Relaxed structures: RaSr3S4

In RaSr3S4, one Sr atom in 12 (site 1 of 2) was replaced by Na, In or Lu. All runs used one cell of 32 atoms, in which the atoms and the lattice relaxed.

RaSr3S4 (Cmmm), relaxed in PBEsol:
{"group": "Cmmm", "cell": {"a": 8.672, "b": 12.242, "c": 4.319}, "sites": [["Ra", "2a", 0, 0, 0], ["S", "4h", 0.2351, 0.5, 0.5], ["S", "4i", 0, 0.257, 0], ["Sr", "2b", 0, 0.5, 0], ["Sr", "4f", 0.25, 0.25, 0.5]]}

Na substituting for Sr (site 1 of 2) in RaSr3S4 (Cmmm), 1 in 12, spin-polarized, relaxed in r2SCAN:
{"group": "Immm", "cell": {"a": 8.739, "b": 12.375, "c": 17.507}, "sites": [["Na", "2b", 0, 0.5, 0.5], ["Ra", "2a", 0, 0, 0], ["Ra", "2c", 0, 0, 0.5], ["Ra", "4i", 0, 0, 0.2502], ["S", "4g", 0, 0.2573, 0], ["S", "4h", 0, 0.2544, 0.5], ["S", "8l", 0, 0.2572, 0.25], ["S", "8m", 0.2345, 0.5, 0.1249], ["S", "8m", 0.2359, 0.5, 0.3742], ["Sr", "2d", 0, 0.5, 0], ["Sr", "4j", 0, 0.5, 0.2511], ["Sr", "16o", 0.249, 0.2523, 0.3754]]}

Na substituting for Sr (site 1 of 2) in RaSr3S4 (Cmmm), 1 in 12, spin-polarized, relaxed in PBEsol:
{"group": "Immm", "cell": {"a": 8.629, "b": 12.222, "c": 17.288}, "sites": [["Na", "2b", 0, 0.5, 0.5], ["Ra", "2a", 0, 0, 0], ["Ra", "2c", 0, 0, 0.5], ["Ra", "4i", 0, 0, 0.2503], ["S", "4g", 0, 0.2573, 0], ["S", "4h", 0, 0.2542, 0.5], ["S", "8l", 0, 0.2571, 0.25], ["S", "8m", 0.2342, 0.5, 0.1249], ["S", "8m", 0.2367, 0.5, 0.374], ["Sr", "2d", 0, 0.5, 0], ["Sr", "4j", 0, 0.5, 0.2513], ["Sr", "16o", 0.2488, 0.2523, 0.3755]]}

In substituting for Sr (site 1 of 2) in RaSr3S4 (Cmmm), 1 in 12, relaxed in r2SCAN:
{"group": "Immm", "cell": {"a": 8.745, "b": 12.355, "c": 17.451}, "sites": [["In", "2b", 0, 0.5, 0.5], ["Ra", "2a", 0, 0, 0], ["Ra", "2c", 0, 0, 0.5], ["Ra", "4i", 0, 0, 0.2483], ["S", "4g", 0, 0.2574, 0], ["S", "4h", 0, 0.2602, 0.5], ["S", "8l", 0, 0.2569, 0.2497], ["S", "8m", 0.2306, 0.5, 0.3772], ["S", "8m", 0.2361, 0.5, 0.1255], ["Sr", "2d", 0, 0.5, 0], ["Sr", "4j", 0, 0.5, 0.2506], ["Sr", "16o", 0.2486, 0.2509, 0.3755]]}

In substituting for Sr (site 1 of 2) in RaSr3S4 (Cmmm), 1 in 12, relaxed in PBEsol:
{"group": "Immm", "cell": {"a": 8.636, "b": 12.201, "c": 17.238}, "sites": [["In", "2b", 0, 0.5, 0.5], ["Ra", "2a", 0, 0, 0], ["Ra", "2c", 0, 0, 0.5], ["Ra", "4i", 0, 0, 0.2483], ["S", "4g", 0, 0.2572, 0], ["S", "4h", 0, 0.2602, 0.5], ["S", "8l", 0, 0.2569, 0.2497], ["S", "8m", 0.2309, 0.5, 0.3773], ["S", "8m", 0.2363, 0.5, 0.1255], ["Sr", "2d", 0, 0.5, 0], ["Sr", "4j", 0, 0.5, 0.2506], ["Sr", "16o", 0.2488, 0.2508, 0.3754]]}

Lu substituting for Sr (site 1 of 2) in RaSr3S4 (Cmmm), 1 in 12, relaxed in r2SCAN:
{"group": "Immm", "cell": {"a": 8.717, "b": 12.286, "c": 17.275}, "sites": [["Lu", "2b", 0, 0.5, 0.5], ["Ra", "2a", 0, 0, 0], ["Ra", "2c", 0, 0, 0.5], ["Ra", "4i", 0, 0, 0.244], ["S", "4g", 0, 0.2579, 0], ["S", "4h", 0, 0.2712, 0.5], ["S", "8l", 0, 0.2567, 0.2494], ["S", "8m", 0.218, 0.5, 0.3843], ["S", "8m", 0.2384, 0.5, 0.1269], ["Sr", "2d", 0, 0.5, 0], ["Sr", "4j", 0, 0.5, 0.2508], ["Sr", "16o", 0.249, 0.2493, 0.3752]]}

Lu substituting for Sr (site 1 of 2) in RaSr3S4 (Cmmm), 1 in 12, relaxed in PBEsol:
{"group": "Immm", "cell": {"a": 8.607, "b": 12.131, "c": 17.059}, "sites": [["Lu", "2b", 0, 0.5, 0.5], ["Ra", "2a", 0, 0, 0], ["Ra", "2c", 0, 0, 0.5], ["Ra", "4i", 0, 0, 0.2441], ["S", "4g", 0, 0.2576, 0], ["S", "4h", 0, 0.2707, 0.5], ["S", "8l", 0, 0.2567, 0.2494], ["S", "8m", 0.2185, 0.5, 0.3841], ["S", "8m", 0.2386, 0.5, 0.1269], ["Sr", "2d", 0, 0.5, 0], ["Sr", "4j", 0, 0.5, 0.2509], ["Sr", "16o", 0.2491, 0.2495, 0.3752]]}
